Trigonal V4WC4N from first principles

V4WC4N was built from Ti4WC4N (R-3m; itself a constructed crystal) by replacing Ti by V.

How was it computed?
Structure relaxed by r2SCAN in our DFT code. Also run on that structure: the hybrid HSE06 (our DFT code). Relaxed separately: the machine-learned potential SevenNet-0.

Computing times, on virtual CPUs of a shared AMD EPYC server
Method | k-points | One run
r2SCAN (our DFT code) | 11×11×11 | 81 s on 1 CPU
r2SCAN (VASP) | 11×11×11 | not given
TM (VASP) | 11×11×11 | not given
HSE06 (our DFT code) | 10×10×10 | 41 s on 12 CPUs
SevenNet-0 | n/a | under 1 s on 1 CPU
PBEsol+DMFT (w2dynamics) | 14×14×14 | not given
One run is the wall time to compute the 10-atom cell from scratch, at fixed geometry with those k-points, plus any analysis of its bands, orbitals and charges, which differs between methods. DMFT's k-points and times are for primitive cells, which can have fewer atoms, and one run covers its bands and all the iterations of its loop.

The formation energy's elemental references include diamond-cubic C. HSE06 tends to make a metal's bands too wide and its moments too large, so a GGA is often nearer to measurement. The density of states is a broadened average over interpolated bands, and can be 20% or more from the value at the Fermi level itself.

Where are the atoms?
The crystal is trigonal (R-3m). Its primitive cell in JSON:
{"lattice_angstrom": [[2.9568, 0.0, 0.0], [-1.4784, -2.5607, 0.0], [0.0, 1.7071, -12.125]], "species": ["C", "C", "C", "C", "N", "V", "V", "V", "V", "W"], "fractional": [[0.8984, 0.7968, 0.6951], [0.1016, 0.2032, 0.3049], [0.7026, 0.4051, 0.1077], [0.2974, 0.5949, 0.8923], [0.5, 0.0, 0.5], [0.7994, 0.5988, 0.3982], [0.2006, 0.4012, 0.6018], [0.5966, 0.1932, 0.7899], [0.4034, 0.8068, 0.2101], [0.0, 0.0, 0.0]]}

What is known of its stability?
At 0 K, SevenNet-0 finds it unstable, with imaginary vibration at the zone centre (down to 190i cm⁻¹).

What does the calculation predict?
Formation energy (eV/atom): r2SCAN gives −0.549, SevenNet-0 gives −0.483
Volume per atom (Å³): r2SCAN gives 9.18, SevenNet-0 gives 9.29
Density of states at E_F (states/eV per atom): r2SCAN gives 0.50, HSE06 gives 0.41

It has no band gap in r2SCAN, and the states at the Fermi level are mainly V d. It has none in HSE06 either. Dynamical mean-field theory (PBEsol+DMFT in w2dynamics; U = 5.8 eV and J = 0.64 eV on V d; a static U of 6 eV on N p) describes the paramagnet at 600 K. Such results depend on U and J, and some true Mott insulators stay metals. The paramagnet is a Fermi liquid. It has a mass enhancement of 1.2 and no large unscreened d moment.